Relaxed structures from a DFT study of N on Ge's site at the intrinsic stacking fault on (111) in Ge (Fd-3m)

They can include metastable forms, forms that only their symmetry keeps from distorting, and reference structures, such as a clean host or a free molecule. Many lattices were held, and may come from another functional. Learned potentials proposed many of the starting structures, and made any amorphous part.

A periodic cell with the fault and a point defect at one site (191 Ge and 1 N atoms), relaxed in r2SCAN:
192
Lattice="12.0491 -6.9566 0 0 13.9131 0 0 0 26.2725" pbc="T T T"
Ge 0 0 2.116
Ge 6.029 -3.481 2.438
Ge 10.044 -3.474 2.436
Ge 4.018 -0.005 2.435
Ge 8.032 0 2.435
Ge 2.004 3.483 2.436
Ge 6.019 3.475 2.438
Ge 10.035 3.48 2.436
Ge 0 6.963 2.439
Ge 4.016 6.957 2.435
Ge 8.031 6.951 2.436
Ge 2.013 10.436 2.436
Ge 1.97 -1.137 3.169
Ge 0 2.275 3.169
Ge 10.079 5.819 3.169
Ge 8.038 -4.641 3.252
Ge 6.027 -1.162 3.254
Ge 10.041 -1.156 3.254
Ge 4.01 2.315 3.252
Ge 8.029 2.317 3.254
Ge 2.007 5.801 3.254
Ge 6.021 5.795 3.254
Ge 0 9.282 3.252
Ge 4.019 9.274 3.254
Ge 8.034 -4.639 5.711
Ge 6.023 -1.158 5.711
Ge 10.04 -1.162 5.711
Ge 1.977 -1.142 5.657
Ge 0 2.283 5.657
Ge 4.015 2.318 5.711
Ge 8.035 2.319 5.711
Ge 2.009 5.795 5.711
Ge 6.026 5.799 5.711
Ge 10.071 5.815 5.657
Ge 0 9.276 5.711
Ge 4.014 9.276 5.711
Ge 10.044 -5.8 6.521
Ge 3.996 -2.308 6.499
Ge 8.031 -2.32 6.531
Ge 2.004 1.157 6.521
Ge 6.024 1.161 6.531
Ge 10.042 1.158 6.531
Ge 0 4.614 6.498
Ge 4.018 4.637 6.531
Ge 8.052 4.649 6.498
Ge 2.006 8.115 6.531
Ge 6.024 8.118 6.531
Ge 0 11.599 6.521
Ge 10.043 -5.799 8.983
Ge 4.005 -2.313 8.968
Ge 8.032 -2.32 8.989
Ge 2.005 1.157 8.983
Ge 6.025 1.159 8.989
Ge 10.041 1.159 8.989
Ge 0 4.624 8.967
Ge 4.017 4.637 8.989
Ge 8.043 4.644 8.968
Ge 2.008 8.115 8.989
Ge 6.024 8.116 8.989
Ge 0 11.597 8.983
Ge 6.017 -3.474 9.802
Ge 10.042 -3.481 9.81
Ge 0 0 9.813
Ge 4.014 0 9.81
Ge 8.033 -0.001 9.813
Ge 2.007 3.476 9.809
Ge 6.032 3.482 9.802
Ge 10.042 3.48 9.81
Ge 0 6.947 9.802
Ge 4.016 6.956 9.813
Ge 8.035 6.956 9.81
Ge 2.006 10.436 9.81
Ge 6.021 -3.477 12.284
Ge 10.042 -3.478 12.29
Ge 0 0 12.292
Ge 4.015 -0.001 12.29
Ge 8.033 0 12.292
Ge 2.007 3.478 12.29
Ge 6.027 3.48 12.284
Ge 10.04 3.48 12.29
Ge 0 6.953 12.283
Ge 4.016 6.957 12.292
Ge 8.034 6.955 12.291
Ge 2.009 10.436 12.29
Ge 10.04 -5.797 13.119
Ge 4.017 -2.319 13.124
Ge 8.031 -2.32 13.116
Ge 2.009 1.16 13.119
Ge 6.024 1.161 13.116
Ge 10.043 1.159 13.116
Ge 0 4.639 13.124
Ge 4.018 4.636 13.116
Ge 8.032 4.637 13.125
Ge 2.006 8.116 13.116
Ge 6.025 8.118 13.116
Ge 0 11.594 13.119
Ge 10.041 -5.796 15.598
Ge 4.021 -2.32 15.607
Ge 8.033 -2.318 15.596
Ge 2.009 1.161 15.598
Ge 6.024 1.161 15.596
Ge 10.042 1.161 15.596
Ge 0 4.643 15.607
Ge 4.017 4.638 15.596
Ge 8.029 4.637 15.607
Ge 2.008 8.117 15.596
Ge 6.025 8.118 15.596
Ge 0 11.595 15.598
Ge 6.032 -3.481 16.435
Ge 10.04 -3.476 16.425
Ge 0 0.001 16.42
Ge 4.018 0.002 16.425
Ge 8.033 0.002 16.42
Ge 2.01 3.48 16.425
Ge 6.018 3.475 16.435
Ge 10.042 3.478 16.425
Ge 0 6.966 16.435
Ge 4.017 6.958 16.42
Ge 8.032 6.959 16.425
Ge 2.008 10.435 16.425
Ge 6.04 -3.485 18.9
Ge 10.042 -3.475 18.886
Ge 0 0.002 18.878
Ge 4.018 0.001 18.885
Ge 8.033 0.002 18.88
Ge 2.008 3.482 18.885
Ge 6.01 3.472 18.9
Ge 10.04 3.48 18.885
Ge 0 6.975 18.9
Ge 4.017 6.959 18.88
Ge 8.032 6.957 18.886
Ge 2.01 10.437 18.885
Ge 8.054 -4.647 19.737
Ge 2.009 -1.158 19.697
Ge 6.028 -1.16 19.704
Ge 10.043 -1.153 19.704
Ge 0 2.321 19.698
Ge 3.996 2.309 19.736
Ge 8.029 2.32 19.704
Ge 2.007 5.804 19.704
Ge 6.022 5.796 19.704
Ge 10.041 5.799 19.697
Ge 0 9.301 19.736
Ge 4.021 9.277 19.704
Ge 8.067 -4.656 22.216
Ge 2.005 -1.156 22.157
Ge 6.027 -1.163 22.164
Ge 10.045 -1.153 22.165
Ge 0 2.317 22.157
Ge 3.982 2.301 22.216
Ge 8.027 2.321 22.165
Ge 2.005 5.803 22.165
Ge 6.023 5.793 22.165
Ge 10.044 5.801 22.157
Ge 0 9.317 22.216
Ge 4.022 9.278 22.164
Ge 4.014 -2.316 22.981
Ge 8.041 -2.322 22.986
Ge 6.016 1.156 22.986
Ge 10.041 1.17 22.986
Ge 0 4.637 22.981
Ge 4.008 4.635 22.986
Ge 8.035 4.641 22.981
Ge 2.008 8.127 22.986
Ge 6.032 8.113 22.986
Ge 0 11.662 23.05
Ge 10.098 -5.828 23.05
Ge 1.951 1.128 23.05
Ge 8.069 -2.355 25.44
Ge 4.023 -2.322 25.44
Ge 5.974 1.147 25.439
Ge 10.055 1.211 25.439
Ge 0 4.647 25.44
Ge 3.98 4.601 25.44
Ge 8.025 4.635 25.44
Ge 6.075 8.104 25.44
Ge 1.994 8.167 25.439
Ge 10.3 -5.945 25.544
Ge 1.749 1.011 25.544
Ge 0 11.894 25.544
Ge 6.037 -3.485 26.254
Ge 10.096 -3.548 26.259
N 0.001 0 26.257
Ge 3.927 -0.011 26.259
Ge 8.033 0.001 26.253
Ge 1.953 3.408 26.259
Ge 6.012 3.472 26.254
Ge 10.075 3.562 26.259
Ge 8.121 6.945 26.259
Ge 0 6.972 26.254
Ge 4.016 6.957 26.253
Ge 1.974 10.519 26.259
